Relaxed structures: F-43m SiGe(110) on P63/mmc AgCoO2(10-10)

3 cells of SiGe(110) on 2 of AgCoO2(10-10), with [001] along [1-210]; the film is strained by +4.3% and +3.2% in the plane and −1.7% along its normal. The learned potential PET-MAD placed the film on the substrate, for up to three pairs of terminations. DFT then relaxed up to 6 Å on each side of the interface, with the rest of the substrate held and the rest of the film rigid, and the same atoms of each slab alone.

The strained slab of F-43m SiGe(110) alone (Ge36H6Si36), relaxed in r2SCAN+rVV10:
78
Lattice="5.7059 0 0 0 12.2422 0 0 0 35.84" pbc="T T F"
Ge 3.027 1.005 6.693
Ge 3.027 5.086 6.692
Ge 3.027 9.166 6.692
Si 1.914 3.046 7.405
Si 1.913 7.126 7.404
Si 1.915 11.207 7.406
Si 4.365 1.004 8.718
Ge 5.691 3.045 8.734
Si 4.364 5.085 8.717
Ge 5.69 7.125 8.734
Si 4.365 9.166 8.717
Ge 5.692 11.206 8.735
Si 1.57 3.046 10.641
Si 1.57 7.126 10.641
Si 1.571 11.207 10.642
Ge 2.956 1.006 10.664
Ge 2.956 5.085 10.663
Ge 2.956 9.166 10.664
Si 4.418 1.004 12.588
Ge 0.099 3.044 12.589
Si 4.418 5.084 12.588
Ge 0.099 7.125 12.589
Si 4.418 9.165 12.588
Ge 0.099 11.206 12.589
Ge 2.952 1.004 14.511
Si 1.565 3.044 14.51
Ge 2.952 5.085 14.511
Si 1.565 7.125 14.51
Ge 2.952 9.165 14.511
Si 1.565 11.205 14.51
Si 4.418 1.004 16.432
Ge 0.099 3.044 16.432
Si 4.418 5.084 16.432
Ge 0.099 7.125 16.432
Si 4.418 9.165 16.432
Ge 0.099 11.206 16.432
Ge 2.952 1.004 18.354
Si 1.565 3.044 18.354
Ge 2.952 5.085 18.354
Si 1.565 7.125 18.354
Ge 2.952 9.165 18.354
Si 1.565 11.205 18.354
Si 4.418 1.004 20.275
Ge 0.099 3.044 20.276
Si 4.418 5.084 20.275
Ge 0.099 7.125 20.276
Si 4.418 9.165 20.275
Ge 0.099 11.206 20.276
Ge 2.952 1.004 22.198
Si 1.565 3.044 22.197
Ge 2.952 5.085 22.198
Si 1.565 7.125 22.197
Ge 2.952 9.165 22.198
Si 1.565 11.205 22.197
Si 4.417 1.008 24.121
Ge 0.103 3.048 24.12
Si 4.417 5.089 24.121
Ge 0.103 7.128 24.12
Si 4.417 9.169 24.121
Ge 0.103 11.209 24.12
Ge 2.948 1.009 26.04
Si 1.576 3.051 26.04
Ge 2.948 5.09 26.04
Si 1.576 7.132 26.04
Ge 2.948 9.171 26.04
Si 1.576 11.212 26.04
Si 4.452 1.015 27.909
Ge 0.065 3.055 27.896
Si 4.452 5.096 27.909
Ge 0.065 7.136 27.896
Si 4.452 9.176 27.909
Ge 0.065 11.217 27.896
H 3.655 1.016 29.174
H 0.885 3.056 29.2
H 3.655 5.097 29.174
H 0.885 7.137 29.2
H 3.655 9.177 29.174
H 0.885 11.217 29.2
